Relaxed structures from a DFT study of gaseous SiMe2(OiPr); name: isopropoxodimethylsilicon

They can include metastable forms and fragments. An ion may have rearranged or come apart. Learned potentials proposed many of the starting structures.

The neutral form of SiMe2(OiPr) (5 C, 13 H, 1 O and 1 Si atoms, doublet), relaxed in ωB97X-D3(BJ):
20
pbc="F F F"
Si -0.006 -1.069 -1.103
C -1.873 -1.134 -0.88
H -2.305 -1.936 -1.5
H -2.159 -1.326 0.166
H -2.323 -0.176 -1.193
C 0.441 -0.64 -2.869
H 1.532 -0.591 -3.003
H 0.017 0.344 -3.132
H 0.039 -1.39 -3.568
C -0.474 1.433 1.508
C 0.437 0.243 1.236
C 1.791 0.369 1.921
O 0.651 0.134 -0.173
H -1.443 1.304 1.002
H -0.658 1.548 2.588
H -0.008 2.357 1.131
H -0.059 -0.677 1.603
H 1.673 0.446 3.013
H 2.417 -0.508 1.697
H 2.313 1.269 1.559

The cation of SiMe2(OiPr) (5 C, 13 H, 1 O and 1 Si atoms, charge +1, singlet), relaxed in ωB97X-D3(BJ):
20
pbc="F F F"
Si -0.332 1.347 -0.233
C 0.398 2.068 1.275
H 1.285 1.514 1.615
H 0.658 3.126 1.111
H -0.357 2.035 2.082
C -1.334 2.315 -1.4
H -0.691 3.061 -1.901
H -2.11 2.875 -0.852
H -1.801 1.672 -2.16
C 1.095 -2.202 -0.977
C 0.573 -1.277 0.103
C -0.407 -1.924 1.062
O -0.13 -0.17 -0.582
H 1.658 -3.025 -0.511
H 1.768 -1.671 -1.665
H 0.262 -2.632 -1.553
H 1.411 -0.823 0.655
H 0.087 -2.755 1.588
H -0.761 -1.209 1.823
H -1.274 -2.326 0.518

The anion of SiMe2(OiPr) (5 C, 13 H, 1 O and 1 Si atoms, charge -1, singlet), relaxed in ωB97X-D3(BJ):
20
pbc="F F F"
Si -0.408 -1.291 -0.811
C -2.02 -0.353 -1.369
H -2.586 -0.98 -2.085
H -2.692 -0.14 -0.519
H -1.778 0.607 -1.866
C 0.483 -1.235 -2.529
H 1.512 -1.63 -2.464
H 0.535 -0.2 -2.921
H -0.067 -1.855 -3.262
C -0.604 0.696 1.972
C 0.645 0.129 1.29
C 1.881 0.981 1.589
O 0.473 0.053 -0.095
H -1.465 0.038 1.775
H -0.469 0.782 3.066
H -0.836 1.694 1.561
H 0.815 -0.89 1.704
H 2.077 1.045 2.674
H 2.765 0.547 1.095
H 1.74 2.002 1.195

The neutral form of SiMe(OiPr) (4 C, 10 H, 1 O and 1 Si atoms, singlet), relaxed in ωB97X-D3(BJ):
16
pbc="F F F"
Si 1.445 -0.941 -1.063
C 3.027 -0.756 -0.047
H 3.238 0.312 0.136
H 3.898 -1.212 -0.542
H 2.892 -1.231 0.941
C -1.76 -0.624 0.782
C -0.953 0.057 -0.315
C -1.236 1.549 -0.42
O 0.441 -0.124 -0.034
H -1.529 -1.699 0.821
H -2.84 -0.506 0.6
H -1.519 -0.182 1.761
H -1.184 -0.424 -1.285
H -0.637 2 -1.225
H -0.98 2.052 0.526
H -2.301 1.728 -0.636

The cation of SiMe(OiPr) (4 C, 10 H, 1 O and 1 Si atoms, charge +1, doublet), relaxed in ωB97X-D3(BJ):
16
pbc="F F F"
Si 0.127 1.599 -0.652
C -0.697 3.182 -0.153
H -0.257 4.046 -0.669
H -1.768 3.08 -0.398
H -0.575 3.276 0.94
C 0.274 -1.529 1.375
C -0.224 -1.154 -0.005
C 0.721 -1.501 -1.138
O -0.473 0.306 -0.004
H 1.265 -1.088 1.571
H 0.369 -2.623 1.437
H -0.429 -1.201 2.153
H -1.224 -1.575 -0.186
H 1.712 -1.044 -0.979
H 0.318 -1.181 -2.112
H 0.861 -2.592 -1.18

The anion of SiMe(OiPr) (4 C, 10 H, 1 O and 1 Si atoms, charge -1, doublet), relaxed in ωB97X-D3(BJ):
16
pbc="F F F"
Si 0.774 -0.897 -1.684
C 2.663 -0.455 -1.611
H 2.825 0.639 -1.646
H 3.193 -0.907 -2.47
H 3.131 -0.833 -0.683
C -1.086 -0.828 1.487
C -0.954 -0.002 0.206
C -1.418 1.442 0.407
O 0.379 -0.005 -0.228
H -0.739 -1.856 1.296
H -2.131 -0.865 1.845
H -0.455 -0.394 2.282
H -1.605 -0.465 -0.567
H -1.32 1.998 -0.538
H -0.787 1.938 1.164
H -2.471 1.489 0.739
